Relaxed structures from a DFT study of the hcp Ru(0001) / ThSi2-type LaSi2(100) junction

They can include metastable forms and reference structures, such as a clean host or a free molecule. Learned potentials proposed many of the starting structures, and made any amorphous part.

The stack (30 La, 150 Ru and 60 Si atoms, net moment 3.2 μB), relaxed in r2SCAN under constraints:
240
Lattice="13.3251 0 0 0 13.8736 0 0 0 33" pbc="T T F"
Ru 0 1.541 6.5
Ru 2.665 1.541 6.5
Ru 5.33 1.541 6.5
Ru 7.995 1.541 6.5
Ru 10.66 1.541 6.5
Ru 1.333 3.853 6.5
Ru 3.998 3.853 6.5
Ru 6.663 3.853 6.5
Ru 9.328 3.853 6.5
Ru 11.993 3.853 6.5
Ru 0 6.166 6.5
Ru 2.665 6.166 6.5
Ru 5.33 6.166 6.5
Ru 7.995 6.166 6.5
Ru 10.66 6.166 6.5
Ru 1.333 8.478 6.5
Ru 3.998 8.478 6.5
Ru 6.663 8.478 6.5
Ru 9.328 8.478 6.5
Ru 11.993 8.478 6.5
Ru 0 10.79 6.5
Ru 2.665 10.79 6.5
Ru 5.33 10.79 6.5
Ru 7.995 10.79 6.5
Ru 10.66 10.79 6.5
Ru 1.333 13.102 6.5
Ru 3.998 13.102 6.5
Ru 6.663 13.102 6.5
Ru 9.328 13.102 6.5
Ru 11.993 13.102 6.5
Ru 0 0 8.647
Ru 2.665 0 8.647
Ru 5.33 0 8.647
Ru 7.995 0 8.647
Ru 10.66 0 8.647
Ru 1.333 2.313 8.647
Ru 3.998 2.313 8.647
Ru 6.663 2.313 8.647
Ru 9.328 2.313 8.647
Ru 11.993 2.313 8.647
Ru 0 4.625 8.647
Ru 2.665 4.625 8.647
Ru 5.33 4.625 8.647
Ru 7.995 4.625 8.647
Ru 10.66 4.625 8.647
Ru 1.333 6.937 8.647
Ru 3.998 6.937 8.647
Ru 6.663 6.937 8.647
Ru 9.328 6.937 8.647
Ru 11.993 6.937 8.647
Ru 0 9.25 8.647
Ru 2.665 9.25 8.647
Ru 5.33 9.25 8.647
Ru 7.995 9.25 8.647
Ru 10.66 9.25 8.647
Ru 1.333 11.562 8.647
Ru 3.998 11.562 8.647
Ru 6.663 11.562 8.647
Ru 9.328 11.562 8.647
Ru 11.993 11.562 8.647
Ru -0.001 1.555 10.791
Ru 2.666 1.553 10.792
Ru 5.329 1.553 10.792
Ru 7.997 1.556 10.796
Ru 10.66 1.551 10.799
Ru 1.331 3.865 10.795
Ru 3.997 3.864 10.813
Ru 6.664 3.863 10.797
Ru 9.324 3.857 10.801
Ru 12 3.86 10.808
Ru 0.007 6.162 10.803
Ru 2.658 6.166 10.803
Ru 5.335 6.163 10.803
Ru 7.99 6.162 10.801
Ru 10.662 6.165 10.798
Ru 1.331 8.467 10.797
Ru 3.997 8.472 10.783
Ru 6.664 8.467 10.795
Ru 9.324 8.475 10.791
Ru 11.995 8.473 10.792
Ru 2.671 10.781 10.788
Ru 5.324 10.78 10.788
Ru 7.999 10.779 10.784
Ru 10.66 10.781 10.787
Ru 13.322 10.78 10.785
Ru 1.337 13.106 10.783
Ru 3.997 13.1 10.775
Ru 6.659 13.104 10.774
Ru 9.336 13.104 10.777
Ru 11.984 13.103 10.776
Ru 2.68 0.007 12.909
Ru 10.659 0.004 12.941
Ru 1.334 2.317 12.933
Ru 3.988 2.305 12.936
Ru 10.662 4.611 12.917
Ru 9.304 6.947 12.924
Ru 12.02 6.944 12.927
Ru 3.996 6.951 12.909
Ru 0.007 9.247 12.93
Ru 2.669 9.245 12.943
Ru 5.324 9.246 12.94
Ru 7.989 9.248 12.931
Ru 10.662 9.255 12.945
Ru 1.338 11.548 12.879
Ru 6.657 11.549 12.884
Ru 3.996 11.564 12.942
Ru 9.34 11.555 12.918
Ru 11.98 11.556 12.922
Ru 5.321 13.865 12.899
Ru 8 13.86 12.866
Ru 13.315 13.872 12.874
Ru 6.66 2.323 12.952
Ru 9.332 2.321 12.966
Ru 12 2.313 12.956
Ru 0.006 4.635 13.019
Ru 2.652 4.631 12.98
Ru 5.334 4.63 12.963
Ru 8.003 4.631 12.997
Ru 1.323 6.933 12.999
Ru 6.669 6.932 12.991
Ru 1.33 13.086 14.943
Ru 6.666 13.066 14.945
Ru 10.66 6.213 14.977
Ru 3.997 8.503 15.001
Ru 11.972 8.497 15.047
Ru 0.009 10.837 15.001
Ru 2.634 10.82 15.03
Ru 5.358 10.822 15.033
Ru 7.99 10.839 15.003
Ru 10.66 10.82 15.045
Ru 3.994 13.053 15.049
Ru 9.303 13.065 15.008
Ru 12.019 13.061 15.016
Ru 0.051 1.47 15.052
Ru 2.634 1.495 15.071
Ru 5.298 1.471 15.065
Ru 7.987 1.46 15.073
Ru 10.68 1.495 15.094
Ru 1.336 3.818 15.148
Ru 3.991 3.839 15.107
Ru 2.699 6.217 15.132
Ru 5.293 6.216 15.129
Ru 1.349 8.546 15.11
Ru 6.644 8.539 15.101
Ru 9.352 8.5 15.051
Ru 6.659 3.891 15.173
Ru 9.354 3.871 15.191
Ru 11.981 3.857 15.157
Ru 8.019 6.194 15.167
Ru 13.308 6.19 15.206
Si 9.256 2.175 16.948
Si 6.61 2.261 16.881
Si 10.664 7.64 16.941
Si 3.902 2.179 17.006
Si 12.238 2.16 16.969
Si 2.687 4.669 17.038
Si 1.44 7.094 17.015
Si 6.571 7.066 16.999
Si 8.057 4.527 17.137
Si 13.301 4.493 17.107
Si 5.252 4.668 17.073
Si 10.71 5.047 17.07
La 3.942 9.767 17.623
La 8.292 9.785 17.645
La 12.946 9.81 17.636
La 1.702 13.336 17.623
La 6.196 13.24 17.667
La 10.607 13.273 17.679
La 1.685 2.886 19.42
La 3.949 6.325 19.452
La 12.792 6.397 19.498
Si 3.94 0.585 19.643
La 10.596 2.892 19.598
La 8.403 6.402 19.556
Si 10.612 8.642 19.589
Si 8.391 0.574 19.697
Si 12.819 0.58 19.677
La 6.164 2.899 19.686
Si 1.759 8.624 19.659
Si 6.121 8.628 19.665
Si 1.761 10.988 19.714
Si 10.614 10.979 19.726
Si 3.938 12.096 19.693
Si 8.381 12.094 19.734
Si 12.849 12.101 19.716
Si 6.125 10.978 19.752
Si 1.714 5.142 21.645
Si 3.914 4.102 21.676
Si 8.388 4.111 21.725
Si 12.828 4.101 21.679
Si 6.163 5.184 21.719
Si 10.612 5.175 21.717
Si 3.92 1.748 21.771
Si 8.392 1.747 21.803
Si 12.833 1.749 21.786
Si 1.725 7.485 21.775
Si 6.153 7.509 21.785
Si 10.609 7.517 21.77
La 3.933 9.791 21.828
La 8.384 9.784 21.822
La 12.838 9.782 21.811
La 1.728 13.319 21.805
La 6.151 13.317 21.82
La 10.61 13.308 21.826
Si 3.942 0.581 23.897
Si 8.384 0.581 23.897
Si 12.826 0.581 23.897
La 1.721 2.876 23.897
La 6.163 2.876 23.897
La 10.605 2.876 23.897
La 3.942 6.362 23.897
La 8.384 6.362 23.897
La 12.826 6.362 23.897
Si 1.721 8.657 23.897
Si 6.163 8.657 23.897
Si 10.605 8.657 23.897
Si 1.721 11.011 23.897
Si 6.163 11.011 23.897
Si 10.605 11.011 23.897
Si 3.942 12.101 23.897
Si 8.384 12.101 23.897
Si 12.826 12.101 23.897
Si 3.942 1.72 26.058
Si 8.384 1.72 26.058
Si 12.826 1.72 26.058
Si 3.942 4.074 26.058
Si 8.384 4.074 26.058
Si 12.826 4.074 26.058
Si 1.721 5.164 26.058
Si 6.163 5.164 26.058
Si 10.605 5.164 26.058
Si 1.721 7.518 26.058
Si 6.163 7.518 26.058
Si 10.605 7.518 26.058
La 3.942 9.813 26.058
La 8.384 9.813 26.058
La 12.826 9.813 26.058
La 1.721 13.299 26.058
La 6.163 13.299 26.058
La 10.605 13.299 26.058

One of the parted halves (150 Ru atoms), relaxed in r2SCAN with the first 60 atoms held:
150
Lattice="13.3251 0 0 0 13.8736 0 0 0 33" pbc="T T F"
Ru 0 1.541 6.5
Ru 2.665 1.541 6.5
Ru 5.33 1.541 6.5
Ru 7.995 1.541 6.5
Ru 10.66 1.541 6.5
Ru 1.333 3.853 6.5
Ru 3.998 3.853 6.5
Ru 6.663 3.853 6.5
Ru 9.328 3.853 6.5
Ru 11.993 3.853 6.5
Ru 0 6.166 6.5
Ru 2.665 6.166 6.5
Ru 5.33 6.166 6.5
Ru 7.995 6.166 6.5
Ru 10.66 6.166 6.5
Ru 1.333 8.478 6.5
Ru 3.998 8.478 6.5
Ru 6.663 8.478 6.5
Ru 9.328 8.478 6.5
Ru 11.993 8.478 6.5
Ru 0 10.79 6.5
Ru 2.665 10.79 6.5
Ru 5.33 10.79 6.5
Ru 7.995 10.79 6.5
Ru 10.66 10.79 6.5
Ru 1.333 13.102 6.5
Ru 3.998 13.102 6.5
Ru 6.663 13.102 6.5
Ru 9.328 13.102 6.5
Ru 11.993 13.102 6.5
Ru 0 0 8.647
Ru 2.665 0 8.647
Ru 5.33 0 8.647
Ru 7.995 0 8.647
Ru 10.66 0 8.647
Ru 1.333 2.313 8.647
Ru 3.998 2.313 8.647
Ru 6.663 2.313 8.647
Ru 9.328 2.313 8.647
Ru 11.993 2.313 8.647
Ru 0 4.625 8.647
Ru 2.665 4.625 8.647
Ru 5.33 4.625 8.647
Ru 7.995 4.625 8.647
Ru 10.66 4.625 8.647
Ru 1.333 6.937 8.647
Ru 3.998 6.937 8.647
Ru 6.663 6.937 8.647
Ru 9.328 6.937 8.647
Ru 11.993 6.937 8.647
Ru 0 9.25 8.647
Ru 2.665 9.25 8.647
Ru 5.33 9.25 8.647
Ru 7.995 9.25 8.647
Ru 10.66 9.25 8.647
Ru 1.333 11.562 8.647
Ru 3.998 11.562 8.647
Ru 6.663 11.562 8.647
Ru 9.328 11.562 8.647
Ru 11.993 11.562 8.647
Ru 2.663 1.54 10.793
Ru 5.328 1.54 10.793
Ru 7.993 1.54 10.793
Ru 10.658 1.54 10.793
Ru 13.323 1.54 10.793
Ru 1.331 3.852 10.792
Ru 3.996 3.852 10.793
Ru 6.661 3.852 10.793
Ru 9.326 3.852 10.793
Ru 11.991 3.852 10.793
Ru 2.663 6.164 10.793
Ru 5.328 6.165 10.793
Ru 7.993 6.164 10.793
Ru 10.658 6.164 10.793
Ru 13.323 6.164 10.793
Ru 1.33 8.476 10.793
Ru 3.996 8.476 10.793
Ru 6.661 8.476 10.793
Ru 9.325 8.477 10.793
Ru 11.991 8.476 10.793
Ru 2.663 10.789 10.793
Ru 5.328 10.789 10.793
Ru 7.993 10.789 10.793
Ru 10.659 10.789 10.793
Ru 13.323 10.789 10.793
Ru 1.33 13.101 10.793
Ru 3.996 13.101 10.793
Ru 6.661 13.101 10.793
Ru 9.326 13.101 10.793
Ru 11.991 13.101 10.793
Ru 0 -0.001 12.954
Ru 2.665 -0.001 12.954
Ru 5.33 0 12.954
Ru 7.995 0 12.954
Ru 10.66 0 12.954
Ru 1.332 2.312 12.954
Ru 3.997 2.312 12.953
Ru 6.662 2.311 12.954
Ru 9.327 2.312 12.954
Ru 11.992 2.311 12.954
Ru 0 4.624 12.954
Ru 2.665 4.624 12.954
Ru 5.33 4.624 12.954
Ru 7.995 4.624 12.954
Ru 10.66 4.624 12.954
Ru 1.332 6.936 12.954
Ru 3.997 6.936 12.954
Ru 6.662 6.936 12.953
Ru 9.327 6.936 12.953
Ru 11.993 6.936 12.954
Ru 0 9.248 12.954
Ru 2.665 9.249 12.954
Ru 5.33 9.248 12.954
Ru 7.995 9.249 12.954
Ru 10.66 9.249 12.954
Ru 1.332 11.561 12.954
Ru 3.997 11.56 12.954
Ru 6.662 11.561 12.954
Ru 9.327 11.56 12.954
Ru 11.993 11.561 12.954
Ru -0.001 1.538 15.028
Ru 2.663 1.538 15.028
Ru 5.329 1.539 15.027
Ru 7.994 1.538 15.027
Ru 10.658 1.539 15.028
Ru 1.331 3.852 15.027
Ru 3.996 3.85 15.027
Ru 6.661 3.851 15.027
Ru 9.326 3.85 15.027
Ru 11.991 3.85 15.027
Ru 2.664 6.162 15.028
Ru 5.329 6.163 15.027
Ru 7.994 6.163 15.027
Ru 10.659 6.162 15.027
Ru 13.323 6.162 15.028
Ru 1.331 8.474 15.027
Ru 3.996 8.476 15.027
Ru 6.661 8.474 15.027
Ru 9.326 8.475 15.027
Ru 11.991 8.476 15.028
Ru -0.001 10.787 15.028
Ru 2.664 10.787 15.028
Ru 5.329 10.787 15.028
Ru 7.994 10.788 15.027
Ru 10.658 10.786 15.028
Ru 1.331 13.1 15.028
Ru 3.996 13.099 15.027
Ru 6.66 13.1 15.028
Ru 9.327 13.099 15.027
Ru 11.991 13.1 15.028

One of the parted halves (30 La and 60 Si atoms), relaxed in r2SCAN with the first 36 atoms held:
90
Lattice="13.3251 0 0 0 13.8736 0 0 0 33" pbc="T T F"
La 2.221 0.047 24.231
La 6.663 0.047 24.231
La 11.104 0.047 24.231
La 0 3.533 24.231
La 4.442 3.533 24.231
La 8.884 3.533 24.231
Si 2.221 5.828 24.231
Si 6.663 5.828 24.231
Si 11.104 5.828 24.231
Si 2.221 8.182 24.231
Si 6.663 8.182 24.231
Si 11.104 8.182 24.231
Si 0 9.272 24.231
Si 4.442 9.272 24.231
Si 8.884 9.272 24.231
Si 0 11.626 24.231
Si 4.442 11.626 24.231
Si 8.884 11.626 24.231
Si 0 1.245 26.392
Si 4.442 1.245 26.392
Si 8.884 1.245 26.392
Si 2.221 2.335 26.392
Si 6.663 2.335 26.392
Si 11.104 2.335 26.392
Si 2.221 4.689 26.392
Si 6.663 4.689 26.392
Si 11.104 4.689 26.392
La 0 6.984 26.392
La 4.442 6.984 26.392
La 8.884 6.984 26.392
La 2.221 10.47 26.392
La 6.663 10.47 26.392
La 11.104 10.47 26.392
Si 0 12.765 26.392
Si 4.442 12.765 26.392
Si 8.884 12.765 26.392
Si 0.001 1.267 17.805
Si 4.443 1.268 17.805
Si 8.884 1.267 17.805
Si 2.22 2.313 17.805
Si 6.662 2.313 17.806
Si 11.104 2.313 17.805
Si 2.223 4.649 17.869
Si 6.665 4.649 17.869
Si 11.107 4.648 17.869
Si 4.44 12.806 17.87
Si 8.881 12.805 17.869
Si 13.323 12.805 17.869
La 4.44 6.783 18.041
La 8.881 6.782 18.043
La 13.323 6.782 18.043
La 2.223 10.672 18.043
La 6.665 10.672 18.043
La 11.107 10.671 18.042
Si 2.221 8.169 19.886
Si 6.663 8.17 19.886
Si 11.105 8.17 19.887
Si 0 9.284 19.887
Si 4.441 9.284 19.886
Si 8.883 9.284 19.886
La 2.22 0.055 20.018
La 6.662 0.055 20.018
La 11.104 0.055 20.018
La 0.001 3.525 20.018
La 4.442 3.525 20.018
La 8.884 3.525 20.018
Si 2.219 5.818 20.011
Si 6.66 5.819 20.011
Si 11.102 5.818 20.011
Si 0.002 11.635 20.011
Si 4.444 11.635 20.011
Si 8.886 11.635 20.011
Si 0.001 1.265 22.13
Si 4.443 1.265 22.13
Si 8.885 1.265 22.13
Si 2.22 2.315 22.13
Si 6.661 2.315 22.13
Si 11.103 2.315 22.13
Si 2.221 4.671 22.126
Si 6.663 4.67 22.126
Si 11.105 4.67 22.126
La 0.001 7.018 22.089
La 4.443 7.018 22.089
La 8.885 7.018 22.089
La 2.22 10.435 22.089
La 6.662 10.435 22.089
La 11.103 10.435 22.089
Si -0.001 12.783 22.126
Si 4.441 12.783 22.126
Si 8.883 12.783 22.126

One of the parted halves (30 La and 60 Si atoms, net moment 0.8 μB), relaxed in r2SCAN with the first 36 atoms held:
90
Lattice="13.3251 0 0 0 13.8736 0 0 0 33" pbc="T T F"
La 2.221 0.047 24.231
La 6.663 0.047 24.231
La 11.104 0.047 24.231
La 0 3.533 24.231
La 4.442 3.533 24.231
La 8.884 3.533 24.231
Si 2.221 5.828 24.231
Si 6.663 5.828 24.231
Si 11.104 5.828 24.231
Si 2.221 8.182 24.231
Si 6.663 8.182 24.231
Si 11.104 8.182 24.231
Si 0 9.272 24.231
Si 4.442 9.272 24.231
Si 8.884 9.272 24.231
Si 0 11.626 24.231
Si 4.442 11.626 24.231
Si 8.884 11.626 24.231
Si 0 1.245 26.392
Si 4.442 1.245 26.392
Si 8.884 1.245 26.392
Si 2.221 2.335 26.392
Si 6.663 2.335 26.392
Si 11.104 2.335 26.392
Si 2.221 4.689 26.392
Si 6.663 4.689 26.392
Si 11.104 4.689 26.392
La 0 6.984 26.392
La 4.442 6.984 26.392
La 8.884 6.984 26.392
La 2.221 10.47 26.392
La 6.663 10.47 26.392
La 11.104 10.47 26.392
Si 0 12.765 26.392
Si 4.442 12.765 26.392
Si 8.884 12.765 26.392
Si 0 1.264 17.812
Si 4.442 1.264 17.812
Si 8.884 1.265 17.812
Si 2.22 2.314 17.812
Si 6.662 2.315 17.812
Si 11.104 2.315 17.812
Si 2.224 4.654 17.861
Si 6.666 4.656 17.859
Si 11.108 4.656 17.86
Si 4.438 12.797 17.859
Si 8.879 12.798 17.86
Si 13.32 12.797 17.859
La -0.001 6.818 18
La 4.439 6.817 18.001
La 8.882 6.818 18
La 2.222 10.636 17.999
La 6.663 10.635 18
La 11.105 10.636 18
Si 2.22 8.171 19.894
Si 6.662 8.171 19.894
Si 11.104 8.171 19.894
Si 0 9.283 19.894
Si 4.442 9.282 19.894
Si 8.884 9.282 19.894
La 2.22 0.048 20.007
La 6.661 0.049 20.007
La 11.103 0.049 20.007
La 0.001 3.531 20.008
La 4.443 3.531 20.008
La 8.884 3.532 20.007
Si 2.219 5.823 19.998
Si 6.661 5.823 19.997
Si 11.103 5.823 19.997
Si 0.002 11.631 19.997
Si 4.443 11.63 19.997
Si 8.885 11.63 19.997
Si 0 1.264 22.122
Si 4.441 1.264 22.122
Si 8.883 1.264 22.122
Si 2.221 2.316 22.122
Si 6.663 2.316 22.122
Si 11.104 2.316 22.122
Si 2.221 4.674 22.119
Si 6.663 4.674 22.119
Si 11.104 4.674 22.119
La 0.001 7.017 22.089
La 4.443 7.017 22.089
La 8.884 7.017 22.089
La 2.22 10.436 22.089
La 6.661 10.436 22.089
La 11.103 10.436 22.089
Si 0 12.78 22.118
Si 4.441 12.78 22.118
Si 8.883 12.78 22.119
